Relaxed structures: R-3m Ba3V2O8(01-15) on F-43m CuI(110)

2 cells of Ba3V2O8(01-15) on 5 of CuI(110), with [2-1-10] along [001]; the film is strained by +4.1% and −3.1% in the plane and +0.2% along its normal. The learned potential PET-MAD placed the film on the substrate, for up to three pairs of terminations. DFT then relaxed up to 6 Å on each side of the interface, with the rest of the substrate held and the rest of the film rigid, and the same atoms of each slab alone.

The interface (36 Ba, 45 Cu, 45 I, 96 O and 24 V atoms), relaxed in r2SCAN+rVV10:
246
Lattice="0 5.9851 0 -21.1607 0 0 0 0 51.2" pbc="T T F"
I -19.061 1.431 6.855
I -14.829 1.431 6.855
I -10.597 1.431 6.855
I -6.365 1.431 6.855
I -2.132 1.431 6.855
Cu -16.947 0.667 8.047
Cu -12.714 0.667 8.047
Cu -8.482 0.667 8.047
Cu -4.25 0.667 8.047
Cu -0.018 0.667 8.047
Cu -19.023 2.717 9.038
Cu -14.791 2.717 9.038
Cu -10.559 2.717 9.038
Cu -6.327 2.717 9.038
Cu -2.095 2.717 9.038
I -21.147 4.346 9.17
I -16.915 4.346 9.17
I -12.683 4.346 9.17
I -8.451 4.346 9.17
I -4.219 4.346 9.17
Cu -21.155 5.941 11.171
Cu -16.922 5.941 11.171
Cu -12.69 5.941 11.171
Cu -8.458 5.941 11.171
Cu -4.226 5.941 11.171
I -19.04 1.448 11.293
I -14.808 1.448 11.293
I -10.576 1.448 11.293
I -6.344 1.448 11.293
I -2.112 1.448 11.293
Cu -19.045 2.993 13.367
Cu -14.813 2.993 13.367
Cu -10.58 2.993 13.367
Cu -6.348 2.993 13.367
Cu -2.116 2.993 13.367
I -16.928 4.489 13.367
I -12.696 4.489 13.367
I -8.464 4.489 13.367
I -4.232 4.489 13.367
I 0 4.489 13.367
Cu -16.928 0 15.483
Cu -12.696 0 15.483
Cu -8.464 0 15.483
Cu -4.232 0 15.483
Cu 0 0 15.483
I -19.045 1.496 15.483
I -14.813 1.496 15.483
I -10.58 1.496 15.483
I -6.348 1.496 15.483
I -2.116 1.496 15.483
Cu -19.045 2.993 17.599
Cu -14.813 2.993 17.599
Cu -10.58 2.993 17.599
Cu -6.348 2.993 17.599
Cu -2.116 2.993 17.599
I -16.928 4.489 17.599
I -12.696 4.489 17.599
I -8.464 4.489 17.599
I -4.232 4.489 17.599
I 0 4.489 17.599
I -10.619 1.447 19.644
Cu -8.496 0.029 19.682
I -6.339 1.436 19.69
I -2.09 1.424 19.66
I -19.041 1.476 19.68
I -14.82 1.513 19.714
Cu -16.904 5.969 19.744
Cu -21.103 5.92 19.762
Cu -12.756 5.931 19.766
Cu -4.213 5.954 19.871
Cu -19.013 3.064 21.712
Cu -14.812 3.018 21.833
Cu -10.75 2.952 21.762
I -8.444 4.309 21.779
I -0.093 4.401 21.84
Cu -2.2 2.759 21.853
I -4.241 4.346 21.892
I -12.727 4.53 21.907
I -16.924 4.551 21.896
Cu -6.286 2.734 21.95
Cu -4.179 1.06 22.327
I -10.466 1.204 23.63
I -19.105 1.602 23.807
I -6.319 1.001 23.918
I -14.752 1.546 23.942
Cu -16.946 0.159 23.992
I -2.161 1.292 23.985
Cu -7.627 3.396 24.013
Cu -20.903 5.722 23.992
Cu -10.185 3.696 24.073
O -17.463 5.391 25.746
O -7.278 3.767 25.833
O -10.362 4.522 25.784
O -21.007 5.041 25.818
O -20.981 1.895 26.479
O -4.527 3.454 26.452
O -10.213 1.754 26.692
O -14.973 5.932 26.765
Ba -12.397 0.291 26.916
Ba -8.381 0.028 26.954
V -0.099 0.313 26.985
Ba -4.294 0.377 26.99
Ba -14.911 3.201 27.039
V -10.631 3.337 27.036
V -6.119 3.397 27.044
Ba -1.89 3.38 27.008
Ba -19.017 3.531 26.959
V -16.635 0.059 27.089
O -1.761 0.217 27.442
O -12.319 3.338 27.369
O -17.076 1.656 27.619
O -6.422 1.875 27.809
O -6.327 4.699 28.152
O -17.006 4.873 28.302
O -20.315 5.909 28.344
O -9.776 3.878 28.404
O -14.098 1.68 29.144
O -11.152 0.412 29.184
O -3.505 1.88 29.156
O -0.523 3.268 29.154
O -3.527 4.729 29.201
O -14.106 4.773 29.292
O -8.365 0.369 29.663
O -18.934 3.187 29.683
V -14.304 0.273 30.129
V -3.725 3.293 30.125
Ba -18.526 0.308 30.152
Ba -7.971 3.26 30.154
Ba -5.702 0.306 30.338
Ba -1.529 0.268 30.26
Ba -12.136 3.246 30.271
V -9.945 0.305 30.357
V -20.506 3.282 30.366
Ba -16.274 3.257 30.357
O -15.899 0.335 30.743
O -5.325 3.249 30.724
O -10.106 1.708 31.337
O -20.724 1.887 31.334
O -20.686 4.701 31.337
O -10.144 4.88 31.334
O -13.255 0.319 31.466
O -2.675 3.312 31.466
O -4.012 0.267 32.271
O -14.592 3.259 32.271
O -7.129 1.683 32.402
O -17.73 1.863 32.395
O -17.709 4.676 32.402
O -7.149 4.855 32.395
O -1.382 0.349 32.997
O -11.963 3.342 32.997
Ba -11.589 0.275 33.419
V -7.381 0.278 33.363
V -17.961 3.27 33.363
Ba -1.008 3.268 33.419
Ba -15.754 0.283 33.486
Ba -5.173 3.276 33.486
Ba -19.925 0.307 33.556
V -2.97 0.298 33.612
V -13.55 3.29 33.612
Ba -9.345 3.299 33.556
O -8.969 0.209 33.974
O -19.549 3.201 33.974
O -3.193 1.708 34.578
O -13.812 1.887 34.575
O -13.774 4.701 34.578
O -3.232 4.88 34.575
O -6.343 0.319 34.707
O -16.923 3.312 34.707
O -18.261 0.267 35.513
O -7.68 3.259 35.513
O -0.216 1.683 35.643
O -10.817 1.863 35.636
O -10.796 4.676 35.643
O -0.237 4.855 35.636
O -15.63 0.349 36.238
O -5.05 3.342 36.238
V -0.469 0.278 36.604
V -11.049 3.27 36.604
Ba -8.841 0.283 36.727
Ba -4.676 0.275 36.661
Ba -19.422 3.276 36.727
Ba -15.257 3.268 36.661
Ba -13.012 0.307 36.797
Ba -2.432 3.299 36.797
V -17.218 0.298 36.854
V -6.638 3.29 36.854
O -2.057 0.209 37.216
O -12.637 3.201 37.216
O -17.442 1.708 37.82
O -6.9 1.887 37.817
O -6.861 4.701 37.82
O -17.48 4.88 37.817
O -20.591 0.319 37.948
O -10.011 3.312 37.948
O -11.348 0.267 38.754
O -0.768 3.259 38.754
O -14.464 1.683 38.884
O -3.905 1.863 38.877
O -3.884 4.676 38.884
O -14.485 4.855 38.877
O -8.706 0.286 39.476
O -19.287 3.279 39.476
V -14.689 0.277 39.84
V -4.108 3.269 39.84
Ba -18.889 0.282 39.852
Ba -8.309 3.275 39.852
Ba -1.945 0.288 40.002
Ba -12.525 3.28 40.002
V -10.299 0.28 40.086
Ba -6.083 0.285 40.084
V -20.879 3.272 40.086
Ba -16.663 3.277 40.084
O -16.271 0.281 40.497
O -5.69 3.273 40.497
O -10.529 1.706 41.023
O -21.099 1.843 41.022
O -21.11 4.698 41.023
O -10.519 4.836 41.022
O -13.582 0.263 41.122
O -3.002 3.256 41.122
O -4.213 0.273 41.824
O -14.794 3.266 41.824
O -7.637 1.746 42.227
O -18.204 1.832 42.174
O -18.217 4.738 42.227
O -7.623 4.824 42.174
O -1.633 0.276 42.866
O -12.213 3.269 42.866
Ba -20.251 0.305 43.085
V -7.872 0.272 43.144
V -18.453 3.265 43.144
Ba -9.671 3.297 43.085
Ba -16.067 0.298 43.171
Ba -12.126 0.292 43.22
Ba -5.486 3.291 43.171
Ba -1.546 3.285 43.22
V -3.319 0.286 43.287
V -13.899 3.278 43.287
O -9.489 0.228 43.78
O -20.07 3.22 43.78
O -14.149 1.819 44.114
O -3.57 1.751 44.103
O -14.15 4.744 44.103
O -3.569 4.811 44.114
O -6.731 0.243 44.324
O -17.312 3.235 44.324

The strained slab of R-3m Ba3V2O8(01-15) alone (36 Ba, 96 O and 24 V atoms), relaxed in r2SCAN+rVV10:
156
Lattice="0 5.9851 0 -21.1607 0 0 0 0 32" pbc="T T F"
O -7.217 3.836 6.778
O -17.796 5.704 6.776
O -10.566 4.63 6.904
O -21.143 4.918 6.904
O -10.334 1.737 7.105
O -20.922 1.827 7.101
O -15.086 0.099 7.366
O -4.507 3.452 7.366
V -0.128 0.341 7.83
V -10.709 3.222 7.832
V -16.715 0.163 7.947
Ba -12.458 0.263 7.914
Ba -1.878 3.299 7.912
V -6.134 3.396 7.949
Ba -19.103 3.57 7.931
Ba -8.521 5.974 7.93
Ba -4.355 0.299 8.036
Ba -14.937 3.266 8.034
O -1.808 0.449 8.272
O -12.391 3.106 8.269
O -17.051 1.739 8.629
O -6.472 1.822 8.639
O -6.34 4.66 9.13
O -16.922 4.888 9.133
O -20.378 0.091 9.268
O -9.805 3.483 9.272
O -11.039 0.346 10.024
O -0.458 3.274 10.023
O -14.142 1.707 10.105
O -3.54 1.85 10.117
O -3.482 4.711 10.098
O -14.044 4.831 10.111
O -8.329 0.299 10.623
O -18.91 3.233 10.623
Ba -18.529 0.31 11.033
V -14.308 0.273 11.046
Ba -7.95 3.258 11.034
V -3.727 3.29 11.046
Ba -1.505 0.284 11.135
Ba -12.086 3.236 11.135
V -9.911 0.29 11.287
Ba -5.708 0.285 11.284
V -20.491 3.279 11.286
Ba -16.288 3.281 11.285
O -15.898 0.251 11.66
O -5.319 3.284 11.657
O -10.105 1.698 12.249
O -20.723 1.877 12.246
O -20.685 4.69 12.249
O -10.143 4.869 12.246
O -13.255 0.309 12.378
O -2.674 3.302 12.378
O -4.011 0.256 13.183
O -14.592 3.249 13.183
O -7.128 1.673 13.314
O -17.729 1.852 13.307
O -17.708 4.666 13.314
O -7.148 4.845 13.307
O -1.381 0.339 13.909
O -11.962 3.332 13.909
Ba -11.588 0.265 14.332
V -7.38 0.267 14.275
V -17.96 3.26 14.275
Ba -1.007 3.257 14.332
Ba -15.753 0.273 14.398
Ba -5.173 3.265 14.398
Ba -19.924 0.296 14.468
V -2.969 0.288 14.524
V -13.549 3.28 14.524
Ba -9.344 3.289 14.468
O -8.968 0.199 14.886
O -19.549 3.191 14.886
O -3.192 1.698 15.491
O -13.811 1.877 15.487
O -13.773 4.69 15.491
O -3.231 4.869 15.487
O -6.342 0.309 15.619
O -16.922 3.302 15.619
O -18.26 0.256 16.425
O -7.679 3.249 16.425
O -10.816 1.852 16.548
O -0.236 4.845 16.548
O -0.215 1.673 16.555
O -10.796 4.666 16.555
O -15.63 0.339 17.15
O -5.049 3.332 17.15
V -0.468 0.267 17.516
V -11.048 3.26 17.516
Ba -8.841 0.273 17.639
Ba -4.675 0.265 17.573
Ba -19.421 3.265 17.639
Ba -15.256 3.257 17.573
Ba -13.012 0.296 17.709
Ba -2.431 3.289 17.709
V -17.217 0.288 17.766
V -6.637 3.28 17.766
O -2.056 0.199 18.128
O -12.636 3.191 18.128
O -17.441 1.698 18.732
O -6.899 1.877 18.729
O -6.86 4.69 18.732
O -17.479 4.869 18.729
O -20.59 0.309 18.86
O -10.01 3.302 18.86
O -11.347 0.256 19.666
O -0.767 3.249 19.666
O -14.464 1.673 19.796
O -3.904 1.852 19.79
O -3.883 4.666 19.796
O -14.485 4.845 19.79
O -8.706 0.276 20.388
O -19.286 3.269 20.388
Ba -18.888 0.272 20.764
V -14.688 0.267 20.752
Ba -8.308 3.264 20.764
V -4.107 3.259 20.752
Ba -1.944 0.278 20.914
Ba -12.525 3.27 20.914
V -10.298 0.269 20.998
Ba -6.082 0.275 20.996
V -20.878 3.262 20.998
Ba -16.663 3.267 20.996
O -16.27 0.271 21.409
O -5.689 3.263 21.409
O -10.528 1.695 21.935
O -21.098 1.833 21.934
O -21.109 4.688 21.935
O -10.518 4.826 21.934
O -13.581 0.253 22.034
O -3.001 3.246 22.034
O -4.213 0.263 22.736
O -14.793 3.255 22.736
O -7.636 1.735 23.139
O -18.203 1.821 23.086
O -18.216 4.728 23.139
O -7.622 4.814 23.086
O -1.632 0.266 23.778
O -12.213 3.259 23.778
Ba -20.25 0.295 23.997
Ba -9.67 3.287 23.997
Ba -16.066 0.288 24.083
Ba -12.125 0.282 24.132
V -7.871 0.262 24.056
V -18.452 3.255 24.056
Ba -5.485 3.28 24.083
Ba -1.545 3.275 24.132
V -3.318 0.275 24.199
V -13.898 3.268 24.199
O -9.488 0.218 24.692
O -20.069 3.21 24.692
O -3.569 1.741 25.015
O -14.148 1.808 25.026
O -14.149 4.733 25.015
O -3.568 4.801 25.026
O -6.73 0.232 25.236
O -17.311 3.225 25.236
